Relaxed structures: CuSn with Au on 4 of 10 Cu sites and Pb on 2 of 10 Sn sites

The cell and atoms relaxed within their starting symmetry. The learned potential PET-MAD chose the sites of any additives.

The crystal (Au4Cu6Pb2Sn8), relaxed in r2SCAN:
20
Lattice="6.7595 -0.0035 0.0381 -0.004 7.3962 0.0158 -0.0148 -3.68 8.2815" pbc="T T T"
Au 6.69 0.057 0.117
Cu 3.319 3.615 0.108
Sn 4.268 6.132 0.738
Sn 1.092 4.955 0.902
Cu 2.033 0.027 1.663
Au 5.416 3.691 1.698
Sn 2.968 2.481 2.559
Sn 6.556 1.261 2.651
Au 4.111 -0.05 3.248
Cu 0.746 3.773 3.31
Sn 1.66 -1.259 4.106
Sn 5.105 4.893 4.247
Cu 6.106 -0.08 4.971
Cu 2.732 3.808 4.954
Pb 0.338 2.53 5.742
Pb 3.75 1.297 5.847
Cu 4.654 3.773 6.641
Au 1.287 -0.077 6.694
Sn 5.567 -1.209 7.415
Sn 2.405 -2.512 7.472
